Relaxed structures: amorphous Si5Se50S45

A learned potential made each cell by melting and quenching, and DFT then relaxed it at 0 K.

A cell of the glass, with its volume free (45 S, 50 Se and 5 Si atoms), relaxed in r2SCAN+rVV10:
100
Lattice="14.3023 0 0 0 14.3023 0 0 0 14.3023" pbc="T T T"
Se 3.948 9.705 0.021
S 6.416 7.644 0.385
Se 4.038 3.664 0.461
Se 4.457 0.421 0.803
Se 0.937 11.728 0.843
S 10.44 0.019 0.934
S 1.171 13.933 0.898
S 5.637 12.86 1.342
Se 2.991 8.064 1.44
S 10.412 5.756 1.509
S 7.473 13.651 1.651
S 12.08 0.917 1.751
S 8.488 5.447 2.007
S 2.72 0.121 2.131
Se 12.245 11.413 2.465
Se 13.436 9.31 2.623
Se 13.341 5.621 3.178
Se 11.377 2.36 3.27
Se 6.604 2.557 3.262
Se 7.035 9.342 3.339
Se 7.464 0.371 3.626
S 1.144 6.222 3.558
Se 3.608 8.757 3.594
S 9.986 11.634 3.646
Se 9.119 8.402 3.83
Se 8.161 4.18 3.866
Se 5.557 7.593 4.061
Se 2.421 4.565 4.257
Se 0.819 11.703 4.319
S 13.06 12.449 4.314
S 12.054 6.73 4.582
S 0.123 9.601 4.555
Se 1.376 0.489 5.024
Se 10.992 1.195 5.28
S 10.208 11.197 5.506
S 9.64 9.1 5.794
Se 10.955 5.287 5.919
S 3.174 13.841 5.947
Se 4.824 0.929 6.097
Se 6.821 11.734 6.123
S 2.232 4.633 6.44
S 12.681 1.664 6.644
Se 4.951 10.4 6.651
Se 14.011 14.226 6.662
S 2.204 8.171 6.823
Se 3.473 6.344 7.172
Se 12.795 9.304 7.265
S 8.917 3.135 7.432
S 5.473 3.92 7.493
Se 5.843 8.477 7.628
Se 0.329 10.691 7.829
Se 6.952 13.345 7.786
S 11.097 6.135 7.932
Se 4.64 2.009 8.238
Se 7.37 4.334 8.506
Se 0.343 5.797 8.627
Se 9.356 1.44 8.741
Si 1.563 8.968 8.704
Se 11.279 9.778 8.945
Se 2.951 11.988 9.042
Se 12.553 4.932 9.107
S 8.454 12.262 9.172
S 11.968 13.425 9.452
S 6.187 9.098 9.744
S 14.275 1.927 9.792
Se 1.418 13.727 9.788
S 8.217 8.926 9.881
S 0.835 7.486 10.039
S 2.928 9.945 10.011
Si 12.604 0.966 10.424
Se 10.693 2.341 10.494
S 11.773 8.377 10.604
S 8.499 7.141 10.834
S 8.424 13.368 10.84
S 4.466 0.007 11.243
S 3.983 3.04 11.227
Se 5.318 12.218 11.191
S 13.914 11.104 11.38
Si 12.376 12.605 11.374
Se 2.931 4.947 11.545
Se 2.405 14.142 11.902
Si 12.292 9.888 11.998
S 10.813 11.401 12.247
S 7.211 12.413 12.262
S 12.871 0.073 12.413
S 6.587 5.032 12.516
S 13.614 5.657 12.618
Se 9.269 7.768 12.836
Si 5.339 3.351 12.874
S 6.575 1.61 13.045
Se 5.247 6.737 13.048
Se 2.045 10.676 13.36
S 9.944 1.102 13.528
Se 2.067 4.523 13.695
Se 0.05 7.4 13.737
S 7.674 8.954 13.736
Se 8.406 2.591 14.009
Se 12.86 4.076 14.001
Se 12.412 8.75 13.995
S 10.733 4.556 14.087

A cell of the glass, with its volume free (45 S, 50 Se and 5 Si atoms), relaxed in r2SCAN+rVV10:
100
Lattice="14.303 0 0 0 14.303 0 0 0 14.303" pbc="T T T"
Si 12.374 12.812 0.012
S 11.923 4.511 0.106
S 14.258 1.184 0.2
S 8.965 0.338 0.297
Se 10.761 8.219 0.523
Se 3.271 1.341 0.665
Se 5.165 5.79 0.92
S 3.727 12.067 1.012
S 12.713 0.3 1.182
Se 2.186 8.042 1.246
S 7.159 11.79 1.228
Se 10.867 11.731 1.347
S 1.465 0.459 1.497
S 6.742 2.65 1.738
Se 4.431 7.947 1.745
S 12.207 3.538 1.861
Se 5.504 12.9 2.136
Se 1.238 4.172 2.28
S 10.59 2.424 2.454
Se 7.782 4.398 2.586
Se 7.945 8.547 3.11
Se 3.328 3.757 3.162
Se 14.112 11.767 3.289
Se 12.839 9.847 3.597
S 9.46 3.49 3.764
Se 8.148 14.1 3.784
S 11.398 13.81 3.958
S 12.705 5.682 4.325
S 1.685 7.265 4.307
Se 9.678 7.453 4.251
Se 0.735 5.443 4.408
Se 3.87 0.491 4.549
Se 7.241 10.243 4.586
S 13.137 13.2 4.722
S 2.709 2.326 4.782
Se 9.615 12.701 4.923
Se 7.299 1.563 5.114
S 5.24 9.578 5.262
S 5.109 6.19 5.41
S 13.669 9.073 5.524
S 8.566 6.118 5.671
S 12.415 2.331 5.77
S 5.525 0.62 6.016
Se 12.394 6.04 6.47
Se 5.551 8.003 6.728
S 4.783 4.783 6.783
S 12.92 10.2 7.014
Si 11.961 3.869 7.168
Se 2.608 4.657 7.299
Se 10.827 9.336 7.32
Se 2.258 9.677 7.355
Se 1.249 12.901 7.415
Se 1.295 0.986 7.459
Si 13.361 1.497 7.518
S 8.458 6.876 7.507
S 9.896 3.784 7.742
S 7.882 13.874 8.01
S 4.673 12.728 8.123
S 12.301 14.057 8.138
Se 6.785 11.944 8.179
Se 0.929 7.939 8.272
S 9.938 10.987 8.404
S 13.248 3.23 8.774
Se 9.997 5.684 8.827
Se 2.397 6.293 8.998
S 3.707 9.796 9.061
Si 14.004 13.111 9.078
Se 7.156 0.872 9.621
S 4.032 12.956 9.971
S 13.401 11.331 10.105
Se 3.429 3.207 10.392
S 3.023 11.031 10.437
S 10.33 1.672 10.508
Se 10.092 10.539 10.592
Se 0.46 0 10.866
Se 8.442 8.949 10.9
Se 6.898 4.32 11.043
S 8.689 0.623 11.204
S 14.097 6.56 11.174
Se 6.499 10.328 11.24
S 10.558 3.442 11.451
Se 1.527 3.308 11.739
Si 13.505 12.652 11.799
Se 5.294 2.827 11.86
S 6.543 6.286 12.013
S 12.344 6.722 12.115
Se 3.858 7.935 12.368
S 11.568 13.296 12.415
Se 1.272 5.507 12.528
Se 12.393 3.131 12.731
Se 3.424 0.276 12.907
Se 5.609 9.372 13.158
Se 2.094 9.053 13.323
S 4.098 12.415 13.401
S 14.198 11.881 13.669
Se 12.844 8.135 13.837
Se 7.774 12.972 13.751
S 6.983 6.093 14.005
Se 7.782 2.151 14.143
Se 9.87 10.26 14.064

A cell of the glass, with its volume free (45 S, 50 Se and 5 Si atoms), relaxed in r2SCAN+rVV10:
100
Lattice="14.4139 0 0 0 14.4139 0 0 0 14.4139" pbc="T T T"
Se 13.86 4.568 0.116
S 4.077 14.323 0.709
S 2.904 5.475 0.825
Se 3.1 3.359 0.997
Se 10.065 11.271 1.218
S 6.436 11.783 1.189
Se 9.732 0.528 1.697
Se 7.515 1.278 1.783
Se 0.927 6.05 1.794
S 6.298 6.274 1.94
Se 12.154 8.396 2.019
Se 14.153 9.724 1.971
Se 12.917 13.162 1.961
Se 0.131 0.402 2.213
Si 5.227 13.261 2.155
S 9.827 5.583 2.296
Se 8.186 7.036 2.736
Se 4.722 3.238 3.025
Se 0.386 4.111 3.049
Se 8.81 11.73 3.135
Se 2.963 8.759 3.254
S 6.419 0.126 3.361
Se 13.78 11.488 3.415
Se 5.201 9.249 3.5
S 3.811 12.382 3.5
Se 4.993 5.436 3.557
Se 13.627 1.534 4.063
Se 10.72 5.075 4.236
S 12.01 8.066 4.182
S 10.384 12.326 4.519
S 5.12 11.229 4.566
Se 10.175 2.838 4.675
S 10.264 8.984 4.823
Se 7.847 2.866 4.93
S 1.334 4.584 5.013
S 2.195 8.058 5.241
Se 0.549 9.386 5.71
S 10.527 10.698 5.846
S 0.176 0.734 5.865
S 14.357 5.639 6.039
S 7.417 4.5 6.335
Se 13.293 13.523 6.614
Se 4.867 1.522 6.846
S 11.301 0.032 7.003
Se 13.209 4.05 7.158
Se 4.4 13.709 7.213
Se 5.047 9.565 7.321
S 6.468 12.688 7.308
S 12.319 7.813 7.44
Se 1.21 10.906 7.457
S 8.341 4.129 8.11
S 10.644 6.923 8.089
Se 9.057 8.514 8.133
Se 0.638 3.083 8.155
S 13.596 10.886 8.359
Se 11.247 1.589 8.531
S 2.166 6.8 8.554
S 6.171 11.2 8.574
S 5.324 7.878 8.69
S 7.652 2.311 8.792
Se 5.465 2.464 8.935
Se 13.244 8.905 9.194
Se 0.652 13.903 9.69
S 0.563 6.296 9.77
Si 3.476 7.911 9.806
Se 2.422 1.21 9.999
Se 0.835 4.196 10.308
Se 8.3 8.369 10.346
Se 2.812 9.999 10.444
Se 10.541 0.729 10.628
Se 4.905 13.313 10.739
S 10.269 4.369 10.948
S 6.688 5.083 11.125
S 11.327 6.049 11.587
S 11.973 11.712 11.561
S 0.828 12.959 11.629
S 3.537 0.488 11.654
S 3.798 7.04 11.738
S 9.869 9.074 11.669
Se 9.818 11.307 11.692
Se 11.944 1.758 12.191
Si 8.478 4.567 12.163
S 13.725 9.166 12.338
Si 3.637 9.073 12.355
Se 6.522 13.198 12.422
S 6.232 2.247 12.665
Se 5.33 4.234 12.723
S 0.483 0.051 12.998
S 5.57 9.723 13.006
S 8.213 2.652 13.157
Se 1.074 3.674 13.295
S 12.899 0.167 13.397
S 8.891 6.177 13.529
S 0.471 8.113 13.539
Se 12.82 10.974 13.461
S 10.961 5.937 13.587
Si 5.378 11.724 13.75
Se 2.304 9.326 14.176
Se 3.238 12.422 14.236
Se 9.72 13.341 14.41

A cell of the glass, with its volume free (45 S, 50 Se and 5 Si atoms), relaxed in r2SCAN+rVV10:
100
Lattice="14.3077 0 0 0 14.3077 0 0 0 14.3077" pbc="T T T"
S 8.545 6.837 0.478
Se 2.081 5.28 0.647
S 0.879 7.115 0.66
Se 13.559 12.36 0.684
Se 9.787 12.968 0.821
Se 5.296 7.937 0.852
S 6.266 4.317 1.29
Se 3.362 9.254 1.274
S 0.248 2.498 1.467
S 4.862 0.807 1.585
Se 11.202 8.919 1.555
Se 8.53 11.136 1.627
Se 9.269 0.761 1.772
S 1.37 0.931 2.158
Se 8.212 3.75 2.229
Se 9.374 5.865 2.248
S 1.09 4.166 2.316
S 4.709 4.099 2.536
Se 13.252 9.464 2.485
S 9.758 9.909 2.942
Se 4.13 10.748 2.887
S 11.053 1.477 2.96
S 5.756 0.964 3.37
S 13.302 7.417 3.547
Se 4.658 5.982 3.767
Se 0.237 0.165 3.891
Se 6.33 13.13 3.886
S 0.867 7.016 4.097
Se 11.475 12.798 4.629
S 3.746 9.576 4.762
S 10.569 1.499 4.919
S 7.551 7.775 5.062
Se 9.747 3.595 5.349
S 9.425 12.053 5.437
Se 0.605 1.838 5.514
S 10.897 7.387 5.518
Se 12.512 10.908 5.518
Se 3.811 5.034 5.739
Se 7.85 13.5 5.675
S 2.468 10.646 5.9
Se 3.637 14.016 5.924
S 7.148 9.541 5.994
S 0.999 7.511 6.135
Se 5.198 3.211 6.166
Se 8.93 6.595 6.298
Si 1.914 0.727 7.026
S 13.895 6.368 7.051
Se 3.739 11.994 7.114
Se 11.196 3.986 7.196
Se 12.163 7.773 7.267
Se 7.011 3.815 7.548
Se 5.835 8.934 7.679
Se 12.465 11.329 7.823
S 9.441 0.854 8.236
S 2.507 2.288 8.367
Se 10.331 10.38 8.377
Se 11.491 0.139 8.508
Se 0.746 13.712 8.498
Se 6.23 13.85 8.781
S 9.959 3.826 9.007
S 2.262 5.443 9.098
Se 7.426 8.876 9.369
Se 8.428 13.498 9.427
S 13.546 2.69 9.499
Si 0.961 1.421 9.562
S 6.321 3.645 9.609
Se 1.169 9.102 9.587
Se 9.825 5.92 9.91
Se 3.28 10.029 10.113
S 12.282 1.249 10.262
Se 5.786 5.692 10.349
Si 1.407 6.963 10.34
S 10.915 9.357 10.253
S 5.254 0.543 10.53
Se 6.713 10.808 10.637
S 13.696 6.329 10.686
Si 3.581 5.262 10.773
Se 12.653 12.067 11.542
S 1.554 1 11.572
S 3.742 3.445 11.896
Se 10.618 10.758 11.895
S 4.887 13.408 11.894
S 2.758 6.816 11.988
Si 9.844 5.144 12.062
S 13.161 7.69 12.148
S 1.781 2.905 12.323
S 11.604 3.929 12.309
S 9.1 2.109 12.484
Se 3.352 10.218 12.465
S 8.156 3.957 12.685
Se 7.428 10.014 12.688
Se 5.939 8.131 12.948
S 2.17 11.964 13.055
S 12.526 13.47 13.092
S 9.869 6.986 13.187
Se 6.629 13.368 13.315
S 10.768 2.485 13.573
Se 0.406 10.785 13.892
Se 13.205 6.681 14.104
Se 6.394 1.164 14.296

A cell of the glass, with its volume free (45 S, 50 Se and 5 Si atoms), relaxed in r2SCAN+rVV10:
100
Lattice="14.2596 0 0 0 14.2596 0 0 0 14.2596" pbc="T T T"
Se 0.989 11.741 0.126
Se 12.589 6.051 0.16
Se 2.981 1.76 0.323
Se 4.413 5.516 0.636
Si 0.133 9.678 0.634
S 13.234 12.622 0.596
Se 6.004 13.431 1.024
Se 10.653 0.495 1.29
Si 0.251 6.687 1.293
S 1.117 4.741 1.364
S 5.08 7.661 1.385
Se 4.136 10.637 1.361
S 3.894 12.835 1.418
S 11.129 5.472 1.748
Se 9.563 6.996 1.89
S 3.053 4.8 2.151
Se 10.344 10.594 2.153
Se 12.14 1.915 2.45
S 14.053 0.828 2.676
S 0.317 9.616 2.766
Se 6.683 4.653 2.965
S 14.249 7.587 3.211
Se 10.69 8.591 3.28
Se 4.254 7.658 3.397
Se 8.682 11.784 3.355
Se 13.497 4.464 4.125
Se 8.722 4.276 4.216
Se 13.8 13.48 4.187
Si 5.88 6.298 4.336
S 5.798 14.198 4.26
Se 8.941 1.996 4.543
S 5.317 11.028 4.544
S 9.977 13.105 4.539
S 3.876 0.567 4.589
S 3.247 11.316 4.686
Se 7.621 7.58 5.085
S 0.964 3.574 5.159
Se 12.494 10.244 5.396
Se 2.321 9.58 5.615
S 6.047 12.637 5.578
Se 4.102 2.447 5.709
S 11.891 4.414 5.684
S 11.22 6.339 5.737
S 3.076 6.367 6.067
Se 0.622 14.225 6.12
S 4.977 5.491 6.156
Se 7.771 1.336 6.482
Se 10.392 10.387 6.499
S 9.967 12.532 6.535
Se 1.619 4.915 6.799
Se 13.649 8.661 6.766
Se 6.211 8.125 6.938
S 11.953 7.364 7.349
Se 13.37 1.229 7.412
Se 7.113 10.261 7.542
S 4.732 1.942 7.789
Se 8.768 5.134 7.783
Se 3.155 9.96 7.892
S 9.029 1.933 8.234
S 3.442 13.292 8.544
S 3.201 1.084 8.815
Se 12.365 13.983 8.896
Se 8.602 7.05 8.998
S 2.247 8.37 9.049
S 8.027 3.425 9.131
Se 3.698 6.652 9.229
S 6.891 13.38 9.304
S 12.137 10.008 9.478
S 13.446 4.921 9.627
Se 11.627 3.742 9.733
Se 6.833 9.915 9.812
Se 0.758 11.726 9.939
Si 4.938 12.848 10.022
Se 0.946 3.715 10.215
S 4.798 10.704 10.291
S 10.404 7.17 10.494
Se 10.39 10.775 10.516
Se 13.922 13.684 10.634
S 13.789 10.048 10.696
S 7.872 13.781 11.1
Se 3.869 6.349 11.539
Se 9.657 8.726 11.727
S 7.287 5.734 11.944
Se 10.785 3.974 11.991
Se 4.459 13.853 11.983
S 9.857 2.027 12.265
S 5.824 7.138 12.277
S 0.926 4.055 12.389
S 7.721 12.163 12.357
Se 6.308 2.539 12.71
Se 4.007 3.072 12.866
Se 11.181 0.545 13.247
Se 14.088 2.341 13.229
Si 5.758 12.441 13.248
S 1.466 0.827 13.32
Se 12.018 11.574 13.38
S 7.275 4.383 13.479
S 4.86 10.5 13.486
S 12.4 9.463 14.1
S 1.292 7.992 14.226

A cell of the glass, with its volume free (45 S, 50 Se and 5 Si atoms), relaxed in r2SCAN+rVV10:
100
Lattice="14.3071 0 0 0 14.3071 0 0 0 14.3071" pbc="T T T"
Si 7.673 9.161 0.008
S 12.033 8.24 0.398
Se 5.904 3.895 0.541
S 2.275 2.191 0.636
S 13.631 0.847 0.903
Se 6.519 1.572 0.951
Se 3.169 10.579 1.156
S 13.659 7.555 1.393
S 2.728 8.392 1.441
Si 2.66 4.054 1.59
S 11.667 0.64 1.755
Se 1.222 11.675 1.778
S 9.905 3.881 2.175
S 7.729 8.997 2.16
S 4.659 4.296 2.311
S 11.763 4.584 2.423
Se 6.103 12.086 2.544
Se 9.347 10.32 2.775
Se 8.326 12.571 2.783
Se 11.846 11.94 2.919
Se 8.481 5.202 3.311
S 1.601 4.485 3.421
S 2.873 7.815 3.361
Se 5.159 7.815 3.385
Se 3.415 1.096 3.542
S 0.278 2.853 3.471
S 12.07 14.157 3.533
Se 13.097 7.47 3.553
S 1.628 12.103 3.939
Se 1.409 14.26 4.168
Se 12.735 3.643 4.265
Se 13.956 9.469 4.418
S 5.452 11.035 4.406
Se 7.332 3.559 4.501
S 12.175 10.734 4.73
S 4.636 1.522 5.278
Se 5.866 6.848 5.358
Se 4.565 12.512 5.745
Se 9.307 13.061 6.091
S 7.48 0.009 6.272
Se 3.697 3.341 6.298
S 8.132 3.464 6.568
Se 10.858 5.16 6.577
S 12.712 6.341 6.554
S 7.574 10.01 6.689
S 9.467 6.857 6.986
Se 5.854 8.638 6.954
S 1.375 9.127 7.183
S 6.119 13.142 7.214
S 0.371 2.303 7.575
Se 14.144 12.451 7.553
Se 6.789 4.671 7.836
Se 1.724 5.576 7.791
Se 13.991 10.213 8.13
Se 2.035 0.9 8.165
S 10.752 2.156 8.193
Se 5.011 3.14 8.201
S 10.555 9.73 8.339
Se 10.021 13.108 8.326
S 11.624 0.334 8.406
S 8.513 10.066 8.518
S 2.82 8.832 8.626
Se 12.751 6.997 8.69
Si 10.532 7.633 8.695
Se 0.246 3.997 8.895
Se 0.864 13.614 9.386
Si 2.527 6.882 9.494
Se 3.931 11.783 9.639
Se 4.789 6.71 9.951
S 4.655 13.787 10.013
Se 10.244 3.111 10.125
S 5.795 10.625 10.103
S 9.651 6.974 10.531
Se 7.969 2.74 10.636
S 12.237 12.019 10.787
S 1.092 6.675 11.046
Se 2.451 2.891 11.325
Se 11.475 6.181 11.639
S 8.966 12.232 11.612
Se 12.675 10.069 11.709
Se 5.356 9.333 11.795
S 9.291 10.245 11.79
Se 0.794 10.313 11.783
S 7.925 0.967 11.942
Se 4.957 5.418 11.92
S 13.161 1.767 12.039
Se 4.519 2.007 12.132
Se 10.966 13.103 12.206
Se 4.133 14.061 12.186
Se 1.446 8.285 12.604
Se 13.614 3.595 13.149
Si 1.6 3.474 13.349
S 13.754 0.166 13.361
S 7.538 7.137 13.634
Se 5.311 6.833 13.735
S 6.033 10.386 13.697
S 9.584 9.971 13.829
Se 10.936 6.456 13.891
Se 8.473 1.554 14.019
S 2.101 5.341 14.275
